Relaxed structures from a DFT study of one added water molecule (whole or as two hydroxyls) in amorphous In-Ga oxide (In:Ga = 1:2)

They can include metastable forms and reference structures, such as a clean host or a free molecule. Learned potentials proposed many of the starting structures, and made any amorphous part.

A periodic cell (Ga48H2In24O109), relaxed in r2SCAN:
183
Lattice="12.9683 0 0 0 12.9683 0 0 0 12.9683" pbc="T T T"
O 6.648 12.457 0.137
O 10.901 10.099 0.176
In 8.747 5.817 0.254
O 10.467 6.987 0.374
O 8.566 2.038 0.538
Ga 4.605 2.391 0.637
In 3.6 5.744 0.632
O 3.695 11.158 0.552
In 10.651 3.157 0.746
O 9.366 12.074 0.819
O 12.236 4.793 0.895
O 5.411 8.941 0.88
Ga 1.152 11.534 1.035
Ga 8.039 0.341 1.103
Ga 0.97 4.016 1.149
O 1.08 9.727 1.128
Ga 5.075 12.236 1.121
Ga 7.267 8.819 1.191
O 1.758 0.283 1.263
Ga 12.61 1.04 1.262
O 12.401 12.179 1.428
Ga 7.438 3.407 1.594
Ga 11.743 6.476 1.593
O 6.098 2.094 1.714
O 7.729 7.037 1.687
O 9.219 4.311 1.792
O 3 7.514 1.832
Ga 10.887 11.114 1.764
O 10.992 1.607 2.031
O 3.282 2.597 1.953
O 4.875 5.177 2.15
O 0.579 2.502 2.162
O 2.03 5.092 2.18
Ga 4.341 8.636 2.382
O 6.248 11.254 2.486
Ga 2.81 0.935 2.633
O 0.059 7.258 2.617
O 8.414 9.32 2.602
O 4.441 0.044 2.709
Ga 0.379 9.209 2.862
O 7.946 0.44 3.012
O 10.443 6.392 3.048
O 11.577 9.67 2.979
Ga 1.808 6.793 3.145
Ga 8.875 7.623 3.208
O 7.074 4.185 3.268
Ga 6.131 5.867 3.405
O 10.212 11.777 3.404
In 3.552 4.122 3.461
O 5.472 7.677 3.511
O 3.895 10.056 3.533
O 1.173 10.935 3.459
In 8.1 11.202 3.542
In 5.985 1.257 3.745
In 10.094 0.925 3.761
In 9.038 4.632 3.889
Ga 0.181 2.508 3.988
Ga 5.148 11.356 3.993
O 1.608 8.429 4.149
O 2.207 0.6 4.364
O 12.276 0.953 4.362
O 7.89 6.489 4.369
O 12.308 4.044 4.545
O 4.3 2.458 4.585
O 9.775 2.859 4.562
O 2.401 5.657 4.614
Ga 11.215 6.652 4.737
Ga 2.37 10.021 4.744
O 5.033 5.205 4.851
In 10.858 10.103 4.945
In 0.521 12.352 4.858
O 1.717 3.095 4.996
O 9.944 8.051 4.973
O 6.391 10.33 5.059
O 5.265 12.726 5.229
O 6.991 2.154 5.35
O 12.878 6.472 5.355
In 5.422 8.531 5.393
O 8.921 10.667 5.39
Ga 0.82 4.786 5.5
Ga 2.849 1.724 5.729
O 9.53 0.442 5.787
O 10.109 5.502 5.764
In 5.554 3.505 5.969
O 3.598 9.413 6.049
Ga 3.607 5.966 6.112
O 12.434 9.146 6.09
In 10.941 3.516 6.208
Ga 8.762 7.016 6.194
O 1.502 11.06 6.173
O 11.859 11.714 6.307
Ga 8.278 1.583 6.485
Ga 0.553 7.705 6.601
O 7.367 8.346 6.561
Ga 7.636 10.183 6.599
O 4.853 7.125 6.798
Ga 10.963 0.246 6.908
O 3.792 4.344 7.035
O 2.017 6.538 7.015
O 4.252 1.504 7.098
O 11.885 1.83 7.074
O 0.221 4.124 7.204
O 7.724 5.872 7.237
O 1.679 1.11 7.339
O 9.21 2.902 7.345
Ga 0.023 10.487 7.382
In 5.29 12.543 7.351
O 7.388 0.503 7.826
Ga 3.058 9.739 7.757
H 3.923 1.893 7.934
O 6.289 3.468 7.911
O 6.234 10.739 7.864
O 9.739 7.667 7.978
O 8.877 10.553 8.046
O 3.477 11.541 8.041
Ga 0.426 2.333 8.092
O 12.629 6.873 8.14
In 6.432 7.225 8.149
O 1.321 9.055 8.051
In 8.203 4.321 8.427
Ga 2.106 12.676 8.549
O 10.155 0.008 8.563
In 1.306 5.337 8.614
Ga 4.62 4.464 8.679
Ga 10.923 6.542 8.807
Ga 10.027 9.339 8.768
O 11.831 9.646 8.767
Ga 8.466 12.22 8.753
O 0.594 11.683 8.94
O 10.209 4.879 9.042
O 4.141 8.89 9.067
In 6.248 1.967 9.441
O 5.649 5.827 9.438
O 1.354 3.308 9.472
Ga 0.126 8.325 9.488
Ga 5.619 10.009 9.466
O 5.43 0.009 9.626
O 4.388 2.889 9.631
O 12.583 1.417 9.714
O 3.155 5.295 9.671
O 6.853 8.625 9.659
H 3.906 0.134 10.02
Ga 10.929 0.682 10.098
O 2.906 0.224 10.188
O 1.337 7.021 10.238
O 7.469 3.79 10.308
In 3.503 7.287 10.361
Ga 10.563 3.839 10.511
O 11.623 7.113 10.463
O 8.089 11.884 10.53
O 9.862 2.116 10.58
O 9.64 9.165 10.614
Ga 0 11.38 10.716
O 12.323 4.128 10.873
In 2.962 3.531 10.991
O 11.246 12.063 10.996
Ga 0.226 2.451 11.121
Ga 7.955 8.39 11.1
O 0.171 9.517 11.084
O 5.421 10.714 11.153
Ga 6.423 12.547 11.226
O 7.017 1.409 11.263
In 6.152 5.245 11.421
O 7.842 6.63 11.501
Ga 8.215 2.759 11.749
In 0.135 5.852 11.672
O 3.007 8.828 11.84
O 1.822 2.06 11.963
O 4.61 6.57 11.984
In 9.432 11.061 11.972
Ga 2.536 0.337 12.115
O 9.699 4.176 12.088
In 11.219 8.437 12.058
O 1.216 11.937 12.057
O 4.454 3.849 12.48
O 1.776 4.761 12.518
Ga 1.304 8.853 12.503
Ga 4.416 9.859 12.488
O 7.91 9.473 12.574
O 12.18 1.989 12.661
O 4.23 0.734 12.82
O 7.19 4.262 12.939
O 0.106 7.491 12.882

A periodic cell (Ga48H2In24O109), relaxed in HSE06:
183
Lattice="12.9683 0 0 0 12.9683 0 0 0 12.9683" pbc="T T T"
O 6.64 12.481 0.129
O 10.897 10.096 0.166
In 8.753 5.819 0.254
O 10.481 6.978 0.359
O 8.537 2.047 0.536
O 3.722 11.162 0.536
In 3.607 5.724 0.649
Ga 4.574 2.395 0.674
In 10.646 3.166 0.753
O 9.365 12.077 0.792
O 12.213 4.789 0.937
O 5.428 8.941 0.892
Ga 1.123 11.55 1.003
Ga 8.042 0.34 1.097
O 1.078 9.746 1.112
Ga 5.076 12.251 1.118
Ga 0.943 4.034 1.167
Ga 7.288 8.823 1.179
O 1.743 0.279 1.279
Ga 12.6 1.055 1.26
O 12.385 12.192 1.41
Ga 7.421 3.415 1.581
Ga 11.73 6.473 1.604
O 6.077 2.112 1.737
O 7.762 7.055 1.672
O 9.212 4.317 1.781
O 3.019 7.497 1.839
Ga 10.881 11.122 1.753
O 10.975 1.607 2.017
O 3.266 2.579 1.997
O 0.559 2.511 2.166
O 2.024 5.087 2.191
O 4.842 5.164 2.189
Ga 4.357 8.617 2.39
O 6.263 11.272 2.494
Ga 2.807 0.907 2.646
O 0.067 7.269 2.586
O 8.408 9.321 2.61
O 4.444 0.037 2.716
Ga 0.384 9.215 2.848
O 7.944 0.44 3.002
O 11.589 9.697 2.986
O 10.44 6.401 3.054
Ga 1.809 6.79 3.139
O 7.078 4.203 3.25
Ga 8.863 7.62 3.212
Ga 6.102 5.84 3.441
O 10.194 11.78 3.384
In 3.527 4.103 3.485
O 5.465 7.653 3.536
O 3.912 10.041 3.54
O 1.178 10.925 3.464
In 8.105 11.201 3.539
In 10.087 0.923 3.745
In 5.982 1.249 3.748
In 9.028 4.638 3.867
Ga 0.183 2.495 3.991
Ga 5.162 11.345 3.992
O 1.608 8.427 4.128
O 2.198 0.586 4.376
O 12.278 0.94 4.353
O 7.893 6.482 4.373
O 9.765 2.865 4.516
O 4.292 2.444 4.604
O 12.306 4.018 4.573
O 2.394 5.649 4.625
Ga 11.201 6.641 4.748
Ga 2.37 10.009 4.74
In 0.515 12.334 4.84
O 5.025 5.17 4.881
In 10.854 10.092 4.941
O 1.72 3.085 4.983
O 9.941 8.041 4.979
O 6.393 10.312 5.064
O 5.29 12.709 5.229
O 6.978 2.152 5.349
O 12.869 6.466 5.351
In 5.414 8.534 5.4
O 8.924 10.665 5.382
Ga 0.817 4.777 5.501
Ga 2.837 1.713 5.733
O 9.546 0.471 5.776
O 10.099 5.482 5.75
In 5.528 3.47 5.996
Ga 3.607 5.96 6.122
O 12.43 9.144 6.085
O 3.59 9.404 6.05
In 10.903 3.485 6.167
Ga 8.757 7.003 6.191
O 1.494 11.056 6.161
O 11.861 11.719 6.296
Ga 8.261 1.567 6.482
Ga 0.539 7.697 6.604
O 7.369 8.334 6.564
Ga 7.642 10.167 6.595
O 4.864 7.121 6.792
Ga 10.977 0.26 6.894
O 2.024 6.562 7.014
O 4.248 1.483 7.101
O 11.888 1.854 7.069
O 3.795 4.35 7.062
O 0.287 4.132 7.212
O 9.19 2.903 7.321
O 7.746 5.871 7.268
In 5.299 12.527 7.347
O 1.689 1.135 7.363
Ga 0.025 10.488 7.37
O 7.392 0.473 7.807
Ga 3.054 9.737 7.756
H 3.915 1.868 7.931
O 6.286 3.446 7.923
O 6.234 10.726 7.862
O 9.758 7.666 7.974
O 1.316 9.063 8.047
O 8.882 10.546 8.04
O 3.475 11.544 8.02
Ga 0.432 2.362 8.099
O 12.634 6.867 8.143
In 6.436 7.21 8.142
In 8.204 4.302 8.431
O 10.161 0.021 8.548
Ga 2.112 12.678 8.543
In 1.337 5.354 8.604
Ga 4.622 4.466 8.701
Ga 8.482 12.216 8.742
Ga 10.929 6.54 8.812
Ga 10.035 9.334 8.763
O 11.834 9.65 8.756
O 0.599 11.695 8.931
O 10.197 4.889 9.063
O 4.127 8.891 9.076
O 5.663 5.82 9.439
In 6.223 1.968 9.458
O 1.339 3.347 9.503
Ga 0.127 8.335 9.482
Ga 5.622 9.989 9.459
O 5.441 0.008 9.624
O 12.576 1.455 9.71
O 4.387 2.907 9.665
O 3.163 5.311 9.685
O 6.849 8.603 9.653
H 3.913 0.11 10.018
Ga 10.934 0.696 10.082
O 2.921 0.198 10.184
O 1.346 7.032 10.226
O 7.47 3.797 10.311
In 3.501 7.296 10.38
Ga 10.563 3.853 10.526
O 11.637 7.137 10.454
O 8.11 11.875 10.518
O 9.875 2.128 10.58
O 9.647 9.162 10.609
Ga 0.005 11.39 10.701
O 12.31 4.155 10.909
In 2.955 3.554 11.011
O 11.255 12.076 10.977
Ga 0.222 2.48 11.124
Ga 7.962 8.398 11.091
O 0.187 9.534 11.071
O 5.444 10.697 11.145
O 7.054 1.393 11.228
Ga 6.449 12.535 11.213
In 6.172 5.272 11.417
O 7.845 6.646 11.517
Ga 8.221 2.757 11.74
In 0.16 5.874 11.652
O 1.823 2.058 11.935
O 3.023 8.828 11.853
O 4.597 6.543 11.987
In 9.448 11.061 11.959
O 1.214 11.956 12.047
Ga 2.541 0.348 12.101
O 9.686 4.167 12.098
In 11.227 8.433 12.06
O 4.416 3.848 12.521
O 1.753 4.766 12.535
Ga 1.311 8.871 12.49
Ga 4.439 9.859 12.492
O 7.918 9.479 12.562
O 12.185 2.016 12.67
O 4.21 0.748 12.846
O 7.177 4.283 12.936
O 0.117 7.506 12.852

A periodic cell (Ga48H2In24O109), relaxed in r2SCAN:
183
Lattice="12.9683 0 0 0 12.9683 0 0 0 12.9683" pbc="T T T"
O 6.844 4.757 0.14
O 11.118 10.199 0.115
In 8.568 5.997 0.274
In 10.231 3.172 0.526
O 10.268 7.172 0.604
O 3.849 10.892 0.594
Ga 4.824 12.373 0.58
Ga 4.405 2.381 0.713
O 12.14 4.919 0.837
In 3.736 5.758 0.76
Ga 1.119 11.684 0.795
Ga 8.086 0.42 0.947
O 9.35 12.054 0.873
Ga 12.371 1.23 1.132
Ga 0.846 4.147 1.106
O 1.048 9.88 1.063
O 5.447 8.602 1.16
O 1.974 0.195 1.277
O 12.398 12.362 1.252
Ga 7.33 9.066 1.418
O 6.043 2.242 1.631
Ga 11.701 6.567 1.584
Ga 6.812 3.942 1.735
O 8.842 4.253 1.723
Ga 10.997 11.147 1.741
O 7.706 7.186 1.847
O 10.725 1.697 1.863
O 0.466 2.56 2.012
O 3.07 7.426 1.958
O 3.286 2.443 2.176
O 2.056 5.038 2.176
O 5.022 5.115 2.314
O 6.585 10.714 2.424
O 4.626 12.916 2.396
O 0.085 7.307 2.558
Ga 4.389 8.476 2.647
O 8.81 9.371 2.636
Ga 2.872 0.736 2.723
O 7.952 0.493 2.818
Ga 0.465 9.279 2.802
O 11.669 9.746 2.935
O 10.468 6.261 3.077
Ga 1.767 6.758 3.185
Ga 8.98 7.623 3.209
In 8.329 11.332 3.374
Ga 5.167 11.383 3.355
O 10.376 11.881 3.396
O 1.208 10.966 3.547
In 6.112 1.351 3.63
In 3.509 4.062 3.569
O 6.981 4.139 3.582
In 10.173 1.01 3.73
Ga 6.165 5.91 3.745
O 4.039 10.006 3.721
In 9.053 4.571 3.786
Ga 0.219 2.604 3.878
O 5.483 7.674 3.881
O 1.682 8.475 4.029
O 12.377 0.996 4.146
O 7.992 6.417 4.382
O 2.446 0.416 4.478
O 9.868 2.895 4.545
O 12.355 4.094 4.52
O 2.404 5.651 4.644
O 4.381 2.391 4.661
Ga 11.249 6.566 4.748
O 5.819 12.432 4.708
Ga 2.312 10.05 4.805
O 1.781 3.059 4.913
In 10.888 10.049 4.885
In 0.54 12.427 4.887
O 4.967 5.183 5.012
O 10.029 8.005 4.967
O 12.933 6.515 5.314
O 8.868 10.609 5.255
O 6.989 2.079 5.365
Ga 0.836 4.803 5.526
O 9.502 0.414 5.679
In 5.281 8.67 5.67
Ga 2.928 1.706 5.79
O 10.162 5.489 5.845
In 5.601 3.473 6.022
O 3.321 9.201 6.117
O 12.489 9.182 6.054
Ga 3.582 5.942 6.232
Ga 8.772 6.882 6.161
O 1.503 11.155 6.248
In 10.907 3.52 6.271
O 11.83 11.717 6.25
O 7.415 8.239 6.378
Ga 8.218 1.436 6.51
Ga 7.854 10.006 6.603
Ga 0.512 7.704 6.652
O 6.049 10.377 6.665
In 5.364 12.305 6.766
Ga 10.889 0.214 6.861
O 11.875 1.769 6.949
O 1.922 6.453 7.043
O 4.816 7.109 6.955
O 4.338 1.117 7.106
O 3.732 4.254 7.09
O 1.669 1.175 7.208
O 0.126 4.104 7.173
O 7.669 5.757 7.196
O 9.117 2.801 7.334
Ga 0.001 10.521 7.369
O 7.232 0.219 7.611
Ga 2.961 9.72 7.82
O 3.607 11.48 7.901
Ga 0.382 2.331 8.032
O 6.108 3.262 8.011
O 9.626 7.734 7.966
O 12.498 6.89 8.129
O 1.225 9.036 8.086
O 8.802 10.569 8.071
In 6.537 7.236 8.153
Ga 2.266 12.721 8.291
In 8.008 4.159 8.418
O 10.011 0.036 8.473
Ga 4.545 4.513 8.728
In 1.127 5.346 8.674
O 11.747 9.73 8.743
Ga 10.774 6.558 8.765
O 0.73 11.748 8.841
Ga 8.295 12.201 8.784
O 10.047 4.904 8.912
Ga 9.945 9.353 8.857
In 5.09 1.569 9.054
O 4.002 8.879 9.122
O 1.321 3.324 9.425
O 5.722 5.789 9.355
O 6.929 8.842 9.374
Ga 12.948 8.356 9.514
O 12.485 1.477 9.599
O 3.062 5.411 9.608
O 6.187 11.637 9.576
O 3.17 0.464 9.834
Ga 5.393 9.961 9.771
Ga 10.831 0.721 9.983
O 4.463 3.22 10.051
H 3.676 11.995 10.211
O 1.129 7.006 10.274
O 9.775 2.21 10.422
O 11.414 7.224 10.429
In 3.293 7.328 10.424
O 6.577 1.275 10.522
O 7.659 3.955 10.458
Ga 10.327 4.024 10.492
O 12.179 4.235 10.611
Ga 0.03 11.45 10.562
O 9.487 9.342 10.655
O 3.897 11.167 10.74
O 8.521 12.341 10.655
O 11.332 12.169 10.917
Ga 0.07 2.581 10.989
O 0.212 9.621 10.982
H 3.064 10.776 11.045
In 2.795 3.79 11.091
Ga 6.717 12.507 11.112
Ga 7.991 2.307 11.153
Ga 7.516 8.665 11.219
In 6.187 5.383 11.313
O 7.734 6.876 11.48
O 5.693 9.355 11.488
Ga 2.514 0.551 11.637
In 12.799 5.876 11.709
O 1.335 12.06 11.842
O 1.667 2.14 11.851
O 4.473 6.497 11.941
O 2.837 8.722 11.994
In 9.606 11.136 11.986
O 9.854 4.648 12.112
In 10.867 8.427 12.091
O 11.974 2.137 12.513
O 1.542 4.86 12.46
Ga 1.081 8.885 12.49
O 4.124 0.849 12.59
O 4.125 3.886 12.753
Ga 4.424 9.349 12.783
O 8.072 9.576 12.758
O 8.466 1.885 12.875
O 12.794 7.591 12.852
O 6.591 12.519 12.953

A periodic cell (Ga48H2In24O109), relaxed in HSE06:
183
Lattice="12.9683 0 0 0 12.9683 0 0 0 12.9683" pbc="T T T"
O 11.103 10.196 0.107
O 6.817 4.791 0.159
In 8.572 5.988 0.291
In 10.171 3.128 0.512
O 10.277 7.157 0.587
O 3.862 10.89 0.581
Ga 4.814 12.378 0.569
Ga 4.381 2.378 0.737
O 12.156 4.949 0.827
In 3.76 5.751 0.778
Ga 1.105 11.698 0.783
O 9.354 12.063 0.832
Ga 8.061 0.39 0.931
Ga 12.358 1.248 1.119
Ga 0.841 4.166 1.11
O 1.037 9.897 1.051
O 5.46 8.614 1.175
O 12.389 12.38 1.236
O 1.971 0.185 1.296
Ga 7.348 9.066 1.415
Ga 11.705 6.572 1.582
O 6.018 2.255 1.657
Ga 6.784 3.954 1.742
O 8.826 4.244 1.716
Ga 10.995 11.159 1.724
O 7.73 7.196 1.843
O 10.718 1.703 1.861
O 0.449 2.573 2.004
O 3.099 7.408 1.98
O 3.278 2.429 2.207
O 2.059 5.04 2.181
O 5.01 5.103 2.341
O 4.627 12.904 2.389
O 0.096 7.319 2.542
O 6.6 10.705 2.456
O 8.818 9.366 2.643
Ga 2.877 0.717 2.733
Ga 4.413 8.465 2.661
O 7.924 0.466 2.8
Ga 0.474 9.285 2.793
O 11.687 9.784 2.945
O 10.472 6.262 3.076
Ga 1.773 6.759 3.185
Ga 8.979 7.619 3.219
In 8.342 11.32 3.377
Ga 5.173 11.381 3.359
O 10.359 11.896 3.365
O 1.231 10.957 3.538
In 6.109 1.341 3.635
In 3.496 4.052 3.581
O 6.986 4.156 3.578
In 10.179 1.009 3.718
O 4.051 9.998 3.713
In 9.046 4.573 3.764
Ga 6.155 5.891 3.785
Ga 0.219 2.59 3.869
O 5.488 7.657 3.905
O 1.679 8.472 4.029
O 12.378 0.985 4.15
O 7.999 6.411 4.389
O 2.429 0.409 4.482
O 9.852 2.898 4.514
O 12.346 4.068 4.531
O 4.363 2.383 4.68
O 2.395 5.639 4.654
O 5.768 12.452 4.715
Ga 11.243 6.549 4.753
Ga 2.325 10.039 4.8
O 1.773 3.048 4.898
In 10.897 10.028 4.884
In 0.537 12.399 4.857
O 4.958 5.151 5.034
O 10.034 7.992 4.966
O 12.927 6.503 5.316
O 8.898 10.607 5.253
O 6.973 2.08 5.364
Ga 0.829 4.786 5.512
O 9.525 0.441 5.671
In 5.296 8.67 5.679
Ga 2.912 1.691 5.788
O 10.164 5.475 5.844
In 5.564 3.438 6.051
O 3.349 9.22 6.117
O 12.478 9.178 6.059
In 10.886 3.502 6.234
Ga 3.583 5.943 6.243
Ga 8.779 6.875 6.169
O 1.495 11.142 6.224
O 11.842 11.725 6.236
O 7.431 8.239 6.389
Ga 8.216 1.436 6.494
Ga 7.876 10.002 6.597
O 6.079 10.387 6.615
Ga 0.502 7.699 6.652
Ga 10.916 0.231 6.843
In 5.372 12.299 6.779
O 4.837 7.107 6.944
O 11.88 1.799 6.951
O 1.944 6.499 7.049
O 4.352 1.108 7.125
O 3.731 4.272 7.12
O 1.689 1.2 7.234
O 0.177 4.12 7.17
O 7.692 5.769 7.228
O 9.104 2.811 7.314
Ga 0.008 10.522 7.359
O 7.265 0.189 7.585
Ga 2.962 9.717 7.818
O 3.598 11.48 7.889
Ga 0.393 2.365 8.036
O 6.102 3.268 8.022
O 9.656 7.731 7.967
O 12.51 6.886 8.135
O 1.224 9.05 8.077
O 8.816 10.555 8.071
In 6.54 7.231 8.153
Ga 2.272 12.727 8.296
In 8.01 4.155 8.418
O 10.043 0.046 8.458
In 1.164 5.371 8.658
O 11.757 9.733 8.742
Ga 4.55 4.525 8.751
Ga 10.789 6.553 8.777
O 0.732 11.763 8.83
Ga 8.344 12.204 8.756
O 10.034 4.915 8.942
Ga 9.962 9.343 8.862
In 5.061 1.582 9.067
O 3.991 8.873 9.128
O 1.3 3.371 9.444
O 5.732 5.795 9.366
O 6.923 8.823 9.383
Ga 12.959 8.365 9.511
O 12.484 1.513 9.597
O 3.072 5.427 9.626
O 6.153 11.614 9.573
O 3.175 0.46 9.838
Ga 5.386 9.939 9.782
Ga 10.847 0.736 9.973
O 4.438 3.222 10.056
H 3.675 11.977 10.218
O 1.14 7.016 10.269
O 9.766 2.208 10.419
O 7.637 3.944 10.449
O 11.428 7.242 10.427
In 3.297 7.332 10.448
O 6.575 1.259 10.488
Ga 10.319 4.025 10.508
Ga 0.036 11.458 10.548
O 8.514 12.315 10.625
O 12.157 4.254 10.651
O 9.499 9.339 10.659
O 3.877 11.154 10.744
O 11.338 12.178 10.897
Ga 0.059 2.609 10.995
O 0.245 9.638 10.967
Ga 7.977 2.298 11.134
In 2.788 3.807 11.103
H 3.044 10.791 11.067
Ga 6.715 12.493 11.079
Ga 7.516 8.662 11.223
In 6.213 5.412 11.317
O 7.751 6.88 11.502
O 5.681 9.317 11.488
Ga 2.509 0.565 11.629
In 12.823 5.894 11.706
O 1.658 2.148 11.833
O 1.329 12.08 11.837
O 4.471 6.473 11.949
O 2.841 8.699 12.024
In 9.616 11.137 11.964
O 9.803 4.608 12.126
In 10.865 8.422 12.093
O 11.951 2.139 12.506
O 1.532 4.858 12.458
Ga 1.082 8.898 12.483
O 4.103 0.857 12.605
O 8.062 9.588 12.75
O 4.088 3.877 12.782
O 12.794 7.609 12.832
Ga 4.43 9.343 12.794
O 8.428 1.863 12.86
O 6.573 12.516 12.921
